Relaxed structures: Y4Ge7

In Y4Ge7, one Ge atom in 28 (site 2 of 7) was replaced by In, Sn or Sb. All runs used one cell of 44 atoms, in which the atoms and the lattice relaxed.

In substituting for Ge (site 2 of 7) in Y4Ge7 (P21), 1 in 28, relaxed in r2SCAN:
44
Lattice="-2.9577 -6.8484 -0.0028 8.7845 -6.811 -0.0367 -0.0338 0.0189 11.8054" pbc="T T T"
Y 2.909 -6.812 0.042
Ge 0.011 -8.007 0.093
In 5.865 -7.996 0.105
Y -2.856 -6.821 0.054
Y 4.356 -10.351 1.465
Ge -1.533 -4.517 1.533
Ge 4.361 -4.525 1.498
Y 1.523 -3.452 1.451
Ge 1.754 -8.908 1.854
Ge 7.699 -8.872 1.866
Ge 5.809 -12.838 2.97
Y -0.01 -6.766 2.969
Y 5.853 -6.723 3.01
Ge 2.897 -5.989 2.987
Ge 3.754 -8.693 3.831
Ge 0.892 -1.901 3.892
Ge 4.398 -11.225 4.375
Ge 1.479 -4.407 4.374
Y 7.237 -10.299 4.47
Y 4.316 -3.465 4.495
Ge 5.653 -8.079 5.721
Ge -0.181 -8.072 5.758
Y 2.843 -6.813 5.945
Y 8.714 -6.808 5.915
Ge -0.073 -5.625 6.002
Ge 5.787 -5.622 5.982
Y 4.288 -10.201 7.306
Y 1.382 -3.346 7.324
Ge 1.46 -9.136 7.42
Ge 7.321 -9.133 7.389
Ge -1.88 -4.796 7.765
Ge 3.986 -4.753 7.782
Y 5.819 -6.868 8.796
Ge 2.919 -7.615 8.914
Y -0.06 -6.892 8.869
Ge -0.016 -0.829 8.92
Ge 4.966 -11.798 9.687
Ge 2.002 -4.917 9.749
Ge 4.303 -9.311 10.227
Y -1.413 -3.401 10.349
Ge 1.393 -2.413 10.299
Y 1.431 -10.135 10.383
Ge 6.003 -5.442 11.548
Ge 0.118 -5.54 11.661

In substituting for Ge (site 2 of 7) in Y4Ge7 (P21), 1 in 28, relaxed in PBEsol:
44
Lattice="-2.9156 -6.8004 -0.0039 8.6847 -6.7742 -0.0306 -0.0267 0.0178 11.6443" pbc="T T T"
Y -2.787 -6.773 0.045
Y 2.899 -6.776 0.027
Ge 0.036 -7.966 0.098
In 5.829 -7.961 0.107
Y 4.328 -10.29 1.439
Y 1.521 -3.432 1.429
Ge -1.508 -4.456 1.51
Ge 4.312 -4.489 1.481
Ge 1.772 -8.816 1.846
Ge 7.657 -8.769 1.872
Ge 5.763 -12.8 2.923
Y -0.005 -6.713 2.925
Ge 2.877 -6.007 2.937
Y 5.794 -6.672 2.97
Ge 3.749 -8.644 3.796
Ge 0.912 -1.892 3.863
Ge 4.36 -11.156 4.313
Ge 1.473 -4.389 4.309
Y 7.162 -10.233 4.407
Y 4.271 -3.447 4.427
Ge -0.165 -8.022 5.683
Ge 5.602 -8.032 5.65
Y 8.595 -6.773 5.832
Y 2.795 -6.771 5.851
Ge -0.085 -5.58 5.927
Ge 5.704 -5.577 5.916
Y 4.245 -10.134 7.209
Y 1.363 -3.323 7.225
Ge 1.454 -9.101 7.317
Ge 7.245 -9.092 7.299
Ge -1.871 -4.797 7.667
Ge 3.915 -4.769 7.695
Y -0.047 -6.858 8.742
Y 5.756 -6.842 8.675
Ge 2.881 -7.523 8.773
Ge -0.017 -0.768 8.787
Ge 4.899 -11.725 9.578
Ge 1.958 -4.888 9.639
Ge 4.25 -9.246 10.092
Y 1.422 -10.073 10.235
Y -1.388 -3.38 10.2
Ge 1.38 -2.395 10.151
Ge 5.929 -5.415 11.396
Ge 0.126 -5.501 11.51

In substituting for Ge (site 2 of 7) in Y4Ge7 (P21), 1 in 28, relaxed in HSE06:
44
Lattice="-2.9351 -6.8501 -0.0118 8.7868 -6.8427 -0.0241 -0.0123 0.0252 11.7475" pbc="T T T"
Y -2.831 -6.811 -0.006
Y 2.934 -6.83 -0.014
Ge 0.072 -8.058 0.105
In 5.93 -8.07 0.124
Y 4.37 -10.402 1.427
Y 1.524 -3.477 1.415
Ge -1.542 -4.463 1.516
Ge 4.334 -4.48 1.525
Ge 1.883 -8.843 1.918
Ge 7.806 -8.815 1.948
Ge 5.857 -12.9 2.914
Y -0.007 -6.772 2.928
Ge 2.92 -6.076 2.923
Y 5.849 -6.731 2.984
Ge 3.906 -8.816 3.893
Ge 1.03 -2.004 3.969
Ge 4.446 -11.304 4.335
Ge 1.511 -4.488 4.322
Y 7.27 -10.321 4.448
Y 4.322 -3.459 4.467
Ge 5.748 -8.065 5.73
Ge -0.081 -8.041 5.755
Y 2.862 -6.834 5.871
Y 8.721 -6.848 5.855
Ge -0.098 -5.597 5.991
Ge 5.756 -5.61 5.971
Y 4.322 -10.203 7.235
Y 1.406 -3.333 7.25
Ge 1.512 -9.194 7.379
Ge 7.356 -9.207 7.361
Ge -1.953 -4.858 7.784
Ge 3.923 -4.818 7.799
Y 5.848 -6.884 8.748
Ge 2.936 -7.587 8.812
Y -0.014 -6.896 8.8
Ge -0.02 -0.77 8.824
Ge 4.886 -11.721 9.718
Ge 1.941 -4.841 9.757
Ge 4.327 -9.262 10.157
Ge 1.405 -2.36 10.211
Y 1.478 -10.163 10.307
Y -1.383 -3.41 10.266
Ge 0.091 -5.586 11.628
Ge 5.926 -5.507 11.555

Sn substituting for Ge (site 2 of 7) in Y4Ge7 (P21), 1 in 28, relaxed in r2SCAN (doubtful: the cells may differ in a second way, such as a distortion that only some of them made, so their differences needn't come from the stated change):
44
Lattice="-2.9563 -6.8442 -0.0096 8.7912 -6.8112 -0.0344 -0.0248 0.0264 11.8059" pbc="T T T"
Ge 0.561 -8.366 0.4
Sn 6.45 -8.384 0.404
Y 4.283 -10.354 1.323
Ge -1.459 -4.296 1.263
Ge 4.352 -4.201 1.292
Y 1.417 -3.462 1.319
Ge 2.512 -8.185 2.377
Ge -0.312 -1.286 2.476
Ge 5.853 -12.503 2.735
Ge 2.924 -5.719 2.745
Y -0.092 -6.788 2.827
Y 5.774 -6.707 2.895
Y 7.25 -10.206 4.187
Ge 4.309 -9.026 4.159
Y 4.317 -3.38 4.236
Ge 1.427 -2.224 4.203
Ge 4.199 -11.465 4.447
Ge 1.26 -4.67 4.433
Y 8.724 -6.884 5.644
Y 2.847 -6.885 5.663
Ge 0.007 -7.799 5.796
Ge 5.87 -7.798 5.791
Ge -0.627 -5.284 6.319
Ge 5.269 -5.291 6.297
Ge 7.297 -9.41 7.138
Y 4.376 -10.153 7.2
Ge 1.414 -9.442 7.164
Y 1.462 -3.33 7.206
Ge 6.195 -12.296 8.23
Ge 3.3 -5.435 8.264
Ge 2.849 -7.903 8.618
Y 0.023 -6.874 8.73
Y 5.897 -6.854 8.737
Ge -0.048 -1.096 8.65
Ge 4.412 -11.435 10.047
Y 1.472 -10.23 10.117
Ge 1.511 -4.586 10.061
Y -1.409 -3.478 10.066
Ge 4.478 -9 10.272
Ge 1.607 -2.135 10.339
Y -2.85 -6.704 11.568
Y 2.962 -6.741 11.568
Ge -0.033 -5.822 11.675
Ge 5.765 -5.722 11.687

Sn substituting for Ge (site 2 of 7) in Y4Ge7 (P21), 1 in 28, relaxed in PBEsol (doubtful: the cells may differ in a second way, such as a distortion that only some of them made, so their differences needn't come from the stated change):
44
Lattice="-2.908 -6.8059 -0.0102 8.6963 -6.7942 -0.024 -0.0138 0.0231 11.6238" pbc="T T T"
Ge 0.533 -8.315 0.365
Sn 6.343 -8.324 0.366
Y 4.269 -10.318 1.314
Ge -1.441 -4.219 1.259
Ge 4.304 -4.129 1.288
Y 1.412 -3.457 1.307
Ge 2.479 -8.194 2.321
Ge -0.334 -1.328 2.414
Ge 5.822 -12.484 2.705
Ge 2.914 -5.717 2.705
Y -0.075 -6.761 2.79
Y 5.724 -6.686 2.859
Y 7.167 -10.171 4.144
Ge 4.261 -8.978 4.093
Ge 1.398 -2.211 4.137
Y 4.261 -3.374 4.188
Ge 4.193 -11.42 4.374
Ge 1.271 -4.658 4.362
Y 2.836 -6.855 5.588
Y 8.64 -6.865 5.575
Ge 0.033 -7.764 5.718
Ge 5.828 -7.776 5.716
Ge -0.584 -5.257 6.206
Ge 5.245 -5.278 6.184
Y 4.345 -10.11 7.101
Ge 1.426 -9.44 7.069
Ge 7.232 -9.429 7.05
Y 1.453 -3.314 7.106
Ge 6.164 -12.218 8.105
Ge 3.303 -5.378 8.127
Ge 2.829 -7.849 8.488
Ge -0.047 -1.08 8.521
Y 0.041 -6.841 8.605
Y 5.844 -6.838 8.613
Ge 4.413 -11.408 9.892
Ge 1.532 -4.586 9.902
Y -1.361 -3.461 9.934
Y 1.497 -10.186 9.977
Ge 4.423 -8.975 10.105
Ge 1.584 -2.137 10.174
Y -2.792 -6.674 11.403
Y 2.946 -6.723 11.401
Ge -0.015 -5.791 11.517
Ge 5.71 -5.695 11.529

Sn substituting for Ge (site 2 of 7) in Y4Ge7 (P21), 1 in 28, relaxed in HSE06 (doubtful: the cells may differ in a second way, such as a distortion that only some of them made, so their differences needn't come from the stated change):
44
Lattice="-2.9342 -6.8386 0.0033 8.7957 -6.8359 -0.0355 -0.039 0.0104 11.759" pbc="T T T"
Sn 6.32 -8.29 0.315
Ge 0.433 -8.246 0.307
Ge -1.472 -4.209 1.334
Y 1.443 -3.47 1.341
Y 4.327 -10.372 1.351
Ge 4.341 -4.167 1.35
Ge 2.409 -8.282 2.299
Ge -0.414 -1.351 2.415
Ge 5.903 -12.572 2.737
Ge 2.952 -5.786 2.744
Y -0.077 -6.78 2.867
Y 5.787 -6.715 2.923
Ge 4.267 -9.014 4.124
Y 7.255 -10.242 4.236
Ge 1.38 -2.208 4.173
Y 4.308 -3.406 4.276
Ge 4.305 -11.456 4.395
Ge 1.347 -4.655 4.379
Y 8.718 -6.906 5.634
Y 2.851 -6.89 5.66
Ge 0.024 -7.879 5.812
Ge 5.88 -7.905 5.794
Ge -0.486 -5.408 6.217
Ge 5.406 -5.434 6.178
Y 4.371 -10.187 7.196
Ge 1.465 -9.474 7.214
Ge 7.33 -9.482 7.182
Y 1.446 -3.348 7.202
Ge 6.328 -12.239 8.115
Ge 3.441 -5.351 8.119
Ge 2.84 -7.831 8.6
Ge -0.077 -1.037 8.619
Y 5.883 -6.909 8.737
Y 0.011 -6.914 8.755
Ge 4.489 -11.525 9.986
Ge 1.58 -4.675 9.985
Y 1.477 -10.243 10.143
Y -1.408 -3.483 10.095
Ge 4.396 -9.088 10.197
Ge 1.498 -2.225 10.259
Y 2.948 -6.783 11.562
Y -2.845 -6.736 11.575
Ge -0.058 -5.747 11.683
Ge 5.733 -5.678 11.663

Sb substituting for Ge (site 2 of 7) in Y4Ge7 (P21), 1 in 28, relaxed in r2SCAN (doubtful: the cells may differ in a second way, such as a distortion that only some of them made, so their differences needn't come from the stated change):
44
Lattice="-2.9448 -6.8448 -0.0109 8.8132 -6.8357 -0.0123 -0.0014 0.0188 11.8131" pbc="T T T"
Ge 0.587 -8.391 0.419
Sb 6.498 -8.415 0.447
Y 4.334 -10.377 1.323
Ge -1.432 -4.337 1.272
Ge 4.373 -4.197 1.305
Y 1.434 -3.483 1.329
Ge 2.561 -8.193 2.378
Ge -0.257 -1.293 2.529
Ge 5.876 -12.533 2.773
Y -0.064 -6.804 2.829
Ge 2.941 -5.729 2.754
Y 5.81 -6.74 2.889
Y 7.296 -10.242 4.213
Ge 4.355 -9.058 4.155
Y 4.35 -3.395 4.24
Ge 1.478 -2.251 4.229
Ge 4.217 -11.498 4.48
Ge 1.268 -4.693 4.469
Y 2.882 -6.91 5.656
Y 8.753 -6.917 5.675
Ge 0.034 -7.785 5.805
Ge 5.901 -7.82 5.797
Ge 5.282 -5.295 6.32
Ge -0.631 -5.255 6.357
Y 4.421 -10.171 7.21
Ge 1.443 -9.453 7.157
Ge 7.339 -9.422 7.16
Y 1.485 -3.332 7.232
Ge 6.222 -12.329 8.267
Ge 3.31 -5.462 8.279
Ge 2.863 -7.921 8.617
Y 0.038 -6.879 8.733
Y 5.923 -6.866 8.736
Ge -0.032 -1.102 8.682
Ge 4.461 -11.458 10.061
Y 1.507 -10.248 10.125
Ge 1.537 -4.592 10.069
Y -1.397 -3.472 10.087
Ge 4.505 -9.015 10.254
Ge 1.646 -2.143 10.37
Y 2.991 -6.755 11.563
Y -2.831 -6.712 11.578
Ge 0.003 -5.858 11.666
Ge 5.79 -5.738 11.703

Sb substituting for Ge (site 2 of 7) in Y4Ge7 (P21), 1 in 28, relaxed in PBEsol (doubtful: the cells may differ in a second way, such as a distortion that only some of them made, so their differences needn't come from the stated change):
44
Lattice="-2.9045 -6.7975 -0.006 8.7022 -6.7926 -0.0218 -0.016 0.0167 11.6474" pbc="T T T"
Ge 0.54 -8.309 0.377
Sb 6.378 -8.331 0.401
Y 4.296 -10.31 1.304
Ge -1.423 -4.26 1.279
Ge 4.314 -4.115 1.297
Y 1.42 -3.463 1.311
Ge 2.492 -8.186 2.324
Ge -0.288 -1.322 2.471
Ge 5.807 -12.47 2.731
Ge 2.908 -5.71 2.707
Y -0.073 -6.758 2.8
Y 5.733 -6.691 2.847
Ge 4.281 -8.985 4.083
Y 7.18 -10.176 4.16
Y 4.275 -3.384 4.193
Ge 1.433 -2.232 4.163
Ge 4.185 -11.422 4.408
Ge 1.267 -4.671 4.394
Y 2.844 -6.866 5.588
Y 8.641 -6.878 5.592
Ge 0.038 -7.751 5.738
Ge 5.828 -7.782 5.724
Ge 5.248 -5.283 6.2
Ge -0.587 -5.246 6.232
Y 4.348 -10.092 7.111
Ge 1.423 -9.442 7.078
Ge 7.238 -9.422 7.072
Y 1.447 -3.301 7.13
Ge 6.164 -12.205 8.12
Ge 3.294 -5.376 8.133
Ge 2.811 -7.839 8.495
Y 0.029 -6.834 8.626
Y 5.836 -6.831 8.625
Ge -0.058 -1.074 8.558
Ge 4.423 -11.401 9.907
Ge 1.535 -4.582 9.916
Y 1.496 -10.177 9.998
Y -1.373 -3.449 9.972
Ge 4.417 -8.962 10.099
Ge 1.588 -2.135 10.206
Y -2.806 -6.675 11.436
Y 2.943 -6.719 11.413
Ge -0.011 -5.797 11.519
Ge 5.7 -5.681 11.541

Sb substituting for Ge (site 2 of 7) in Y4Ge7 (P21), 1 in 28, relaxed in HSE06 (doubtful: the cells may differ in a second way, such as a distortion that only some of them made, so their differences needn't come from the stated change):
44
Lattice="-2.9395 -6.8182 -0.0071 8.8273 -6.8221 -0.002 0.005 0.0094 11.7989" pbc="T T T"
Ge 0.489 -8.25 0.332
Sb 6.435 -8.304 0.411
Y 4.367 -10.34 1.35
Ge -1.442 -4.265 1.329
Ge 4.378 -4.103 1.347
Y 1.462 -3.461 1.344
Ge 2.472 -8.24 2.32
Ge -0.338 -1.342 2.469
Ge 2.978 -5.744 2.741
Ge 5.909 -12.529 2.785
Y -0.058 -6.768 2.868
Y 5.829 -6.706 2.933
Ge 4.311 -8.992 4.133
Ge 1.43 -2.213 4.221
Y 7.299 -10.231 4.269
Y 4.342 -3.403 4.282
Ge 1.346 -4.66 4.418
Ge 4.304 -11.436 4.455
Y 2.89 -6.881 5.675
Y 8.762 -6.905 5.696
Ge 5.916 -7.877 5.821
Ge 0.056 -7.838 5.828
Ge 5.397 -5.387 6.241
Ge -0.524 -5.352 6.281
Y 4.416 -10.157 7.226
Ge 1.457 -9.48 7.207
Ge 7.368 -9.45 7.216
Y 1.475 -3.346 7.235
Ge 6.34 -12.233 8.2
Ge 3.421 -5.394 8.206
Ge 2.872 -7.88 8.606
Ge -0.041 -1.072 8.663
Y 0.051 -6.884 8.772
Y 5.941 -6.874 8.768
Ge 1.605 -4.634 10.033
Ge 4.535 -11.478 10.051
Y -1.379 -3.459 10.13
Y 1.53 -10.216 10.159
Ge 4.464 -9.023 10.226
Ge 1.57 -2.184 10.322
Y 3.013 -6.755 11.581
Y -2.806 -6.701 11.601
Ge 0.013 -5.76 11.691
Ge 5.795 -5.666 11.734
